Relaxed surfaces of Ni4Si2GaGe (Pm)

Miller indices refer to the conventional cell with roughly a = 5.2 Å, b = 3.2 Å, c = 5.8 Å, beta = 90.3°. A slab's termination, or an adsorbate's site, needn't be the most stable one. Unless it was free, the lattice is the bulk crystal's, which may come from another functional.

A (011) slab (4 Ga, 4 Ge, 16 Ni and 8 Si atoms), relaxed in r2SCAN+rVV10 with the first 12 atoms held:
32
Lattice="5.3704 0 0 -0.0135 6.6017 0 0 0 24.215" pbc="T T F"
Ni 5.315 0.17 10.536
Ni 2.729 3.484 10.543
Ni 2.798 0.776 10.872
Ni 5.23 4.119 10.895
Ga 1.01 2.132 11.624
Ge 1.647 5.423 11.619
Si 4.396 0.605 12.608
Si 3.66 3.874 12.591
Ni 2.729 1.93 13.343
Ni 5.301 5.218 13.336
Ni 5.23 2.565 13.696
Ni 2.784 5.824 13.672
Si 3.621 0.29 7.17
Si 4.419 3.59 7.277
Ni 5.282 1.593 7.874
Ni 2.738 4.921 7.858
Ni 2.829 2.238 8.116
Ni 5.209 5.576 8.081
Ge 1.643 0.293 8.732
Ga 1.036 3.59 8.79
Si 3.663 5.439 9.832
Si 4.388 2.159 9.871
Ga 1.019 0.576 14.358
Ge 1.635 3.859 14.351
Si 3.656 2.396 15.462
Si 4.349 5.725 15.482
Ni 2.68 0.463 16.121
Ni 5.347 3.726 16.083
Ni 5.288 1.114 16.345
Ni 2.738 4.366 16.313
Ga 0.979 5.7 17.031
Ge 1.674 2.412 17.104

A (10-1) slab (3 Ga, 3 Ge, 12 Ni and 6 Si atoms), relaxed in r2SCAN+rVV10 with the first 10 atoms held:
24
Lattice="3.2023 0 0 0 7.8756 0 0 0 24.9194" pbc="T T F"
Si 0 3.076 10.056
Ga 1.601 1.098 10.927
Si 1.601 5.711 11.514
Ni 1.601 3.467 11.672
Ni 0 7.322 11.74
Ni 0 5.088 13.079
Ni 1.601 1.018 13.292
Ge 0 2.779 13.374
Si 0 7.299 13.993
Ga 1.601 5.32 14.863
Ga 1.601 4.93 6.983
Si 1.601 1.539 7.62
Ni 0 3.141 7.819
Ni 1.601 7.159 7.873
Ni 0 0.881 9.132
Ni 1.601 4.678 9.381
Ge 0 6.435 9.427
Si 1.601 2.038 15.473
Ni 0 3.665 15.608
Ni 1.601 7.667 15.622
Ni 0 1.435 16.968
Ni 1.601 5.178 17.205
Ge 0 6.981 17.356
Si 0 3.562 17.845

A (101) slab (3 Ga, 3 Ge, 12 Ni and 6 Si atoms), relaxed in r2SCAN+rVV10 with the first 10 atoms held:
24
Lattice="3.2023 0 0 0 7.8939 0 0 0 24.8933" pbc="T T F"
Ge 0 0.819 10.048
Si 1.601 2.838 10.918
Ga 1.601 6.15 11.548
Ni 0 4.354 11.651
Ni 1.601 0.61 11.799
Ni 1.601 2.833 13.167
Ni 0 6.842 13.254
Si 0 1.193 13.44
Ge 0 4.481 13.976
Si 1.601 6.501 14.845
Si 1.601 6.92 7.075
Ga 1.601 2.426 7.583
Ni 0 0.586 7.726
Ni 1.601 4.824 8.015
Ni 0 3.157 9.303
Ni 1.601 7.082 9.318
Si 0 5.417 9.499
Ni 0 0.127 15.533
Ga 1.601 1.931 15.526
Ni 1.601 4.301 15.732
Ni 0 2.722 17.096
Ni 1.601 6.576 17.087
Si 0 4.961 17.3
Ge 0 0.462 17.867

A (11-1) slab (5 Ga, 5 Ge, 20 Ni and 10 Si atoms), relaxed in r2SCAN+rVV10 with the first 15 atoms held:
40
Lattice="6.2527 0 0 -1.6516 6.3918 0 0 0 25.6008" pbc="T T F"
Ni 4.504 0.192 10.582
Si 2.335 0.987 10.836
Ge -0.214 1.933 10.768
Ni 3.745 2.736 10.936
Si 2.136 4.376 11.158
Ni -0.057 3.989 11.958
Ni 0.716 0.167 12.221
Ga 3.02 6.178 12.95
Ni 2.864 1.373 13.066
Si 0.695 2.167 13.321
Ge 4.399 3.114 13.252
Ni 2.105 3.917 13.42
Si 0.496 5.557 13.642
Ni 4.556 5.17 14.443
Ni 5.328 1.348 14.705
Ni 3.206 1.792 7.256
Ni 2.209 4.267 7.632
Ga -0.053 3.802 7.941
Ge 1.384 0.786 8.121
Ni 4.45 5.471 8.248
Si 2.345 6.357 8.256
Ni 5.457 1.618 8.54
Si 3.852 3.283 8.708
Ni 1.567 2.788 9.501
Ni 0.743 5.41 9.657
Ga 4.685 5.024 10.51
Ga 3.013 0.955 15.452
Ni 1.197 2.547 15.609
Ge 2.763 4.275 15.747
Si 5.304 3.363 15.788
Ni 0.485 5.089 15.91
Si 0.526 0.329 16.091
Ni 2.879 6.31 16.95
Ni 3.705 2.492 17.176
Ni -0.433 3.688 17.98
Ga 1.597 2.113 18.127
Si 5.428 1.531 18.288
Si 3.626 4.48 18.26
Ge 1.092 5.406 18.32
Ni -1.122 6.155 18.25
